Relaxed surfaces of SrBeI4 (I41/amd)

Miller indices refer to the conventional cell with roughly a = 10.3 Å, c = 8.5 Å. A slab's termination, or an adsorbate's site, needn't be the most stable one. Unless it was free, the lattice is the bulk crystal's, which may come from another functional.

A (100) slab (4 Be, 16 I and 4 Sr atoms), relaxed in r2SCAN+rVV10:
24
Lattice="8.7171 0 0 0 10.3555 0 0 0 24.3437" pbc="T T F"
I 0.526 2.589 7.603
I 8.191 7.767 7.603
I 6.106 0.742 9.414
Be 7.72 2.589 9.409
I 6.106 4.436 9.414
I 2.611 5.919 9.414
Be 0.997 7.767 9.409
I 2.611 9.614 9.414
Sr 3.173 2.589 9.663
Sr 5.545 7.767 9.663
I 0.335 2.589 11.458
I 8.382 7.767 11.458
I 4.023 2.589 12.885
I 4.694 7.767 12.885
Sr 1.186 2.589 14.68
Sr 7.531 7.767 14.68
I 6.97 0.742 14.929
Be 5.356 2.589 14.935
I 6.97 4.436 14.929
I 1.747 5.919 14.929
Be 3.362 7.767 14.935
I 1.747 9.614 14.929
I 3.833 2.589 16.741
I 4.884 7.767 16.741

A (321) slab (8 Be, 32 I and 8 Sr atoms), relaxed in r2SCAN+rVV10 with the first 17 atoms held:
48
Lattice="8.5215 0 0 2.6251 20.1071 0 0 0 26.7456" pbc="T T F"
Be 5.672 18.208 11.446
I 3.621 4.09 11.606
I 2.671 0.421 11.969
Be 3.245 6.411 12.128
I 3.125 11.314 12.712
Sr 3.443 14.72 12.81
I 6.931 0.785 12.898
I 5.157 7.462 13.147
I 7.823 10.18 13.156
I 6.049 16.858 13.404
Sr 1.016 2.923 13.492
I 1.333 6.329 13.59
Be 9.735 11.232 14.174
I 10.309 17.221 14.334
I 9.359 13.552 14.696
Be 9.933 19.542 14.856
I 7.188 4.338 15.44
I 5.112 3.65 7.738
I 8.254 10.766 9.049
Be 6.618 4.787 9.082
I 7.028 7.019 9.102
I 7.59 18.316 9.941
Be 7.887 12.778 10.1
Sr 5.223 1.428 10.214
I 2.819 7.73 10.162
I 8.062 3.34 10.255
I 5.597 13.151 10.473
I 9.442 14.408 10.461
I 3.75 17.204 10.454
Sr 5.493 9.663 10.761
Sr 7.709 7.689 15.806
I 0.64 0.573 15.941
I 4.702 14.083 15.993
I 3.27 3.506 16.105
I 1.481 10.047 16.201
I 8.007 19.366 16.202
Sr 7.371 15.99 16.362
I 5.804 10.323 16.621
Be 5.411 4.114 17.102
Be 5.509 12.538 17.746
Sr 3.238 0.742 17.957
I 5.374 6.41 17.994
Sr 3.448 9.014 18.436
I 0.998 6.943 18.503
I 7.532 13.48 18.567
I 5.478 17.735 18.568
I 5.811 2.576 18.892
I 3.841 12.104 19.439
